Relaxed crystal structures

Ba3SnH2 (Cmcm), relaxed in r2SCAN:
{"group": "Cmcm", "cell": {"a": 10.136, "b": 13.385, "c": 5.818}, "sites": [["Ba", "4c", 0, 0.1095, 0.25], ["Ba", "8g", 0.2, 0.3809, 0.25], ["Sn", "4c", 0, 0.7043, 0.25], ["H", "8e", 0.1562, 0, 0]]}

BaSnH (P21/m), relaxed in r2SCAN:
{"group": "P2_1/m", "cell": {"a": 8.221, "b": 4.55, "c": 8.987, "beta": 103.31}, "sites": [["Ba", "2e", 0.3296, 0.75, 0.3454], ["Ba", "2e", 0.8332, 0.75, 0.311], ["Sn", "2e", 0.078, 0.25, 0.0913], ["Sn", "2e", 0.4689, 0.25, 0.0928], ["H", "2e", 0.1216, 0.75, 0.5239], ["H", "2e", 0.6325, 0.75, 0.4939]]}

BaInSnH (P3m1), relaxed in r2SCAN:
{"group": "P3m1", "cell": {"a": 4.776, "c": 5.439}, "sites": [["Ba", "1a", 0, 0, 0], ["Sn", "1b", "1/3", "2/3", 0.4315], ["In", "1c", "2/3", "1/3", 0.5653], ["H", "1c", "2/3", "1/3", 0.9202]]}

LaMgSnH (P-6m2), relaxed in r2SCAN:
{"group": "P-6m2", "cell": {"a": 4.691, "c": 4.473}, "sites": [["La", "1a", 0, 0, 0], ["Mg", "1d", "1/3", "2/3", 0.5], ["Sn", "1f", "2/3", "1/3", 0.5], ["H", "1c", "1/3", "2/3", 0]]}

BaAlSnH (P3m1), relaxed in r2SCAN:
{"group": "P3m1", "cell": {"a": 4.601, "c": 5.35}, "sites": [["Ba", "1a", 0, 0, 0], ["Sn", "1b", "1/3", "2/3", 0.4569], ["Al", "1c", "2/3", "1/3", 0.5658], ["H", "1c", "2/3", "1/3", 0.8865]]}

BaGaSnH (P-3m1), relaxed in r2SCAN:
{"group": "P-3m1", "cell": {"a": 4.567, "c": 10.776}, "sites": [["Ba", "1a", 0, 0, 0], ["Ba", "1b", 0, 0, 0.5], ["Sn", "2d", "1/3", "2/3", 0.219], ["Ga", "2d", "2/3", "1/3", 0.2824], ["H", "2d", "2/3", "1/3", 0.4392]]}
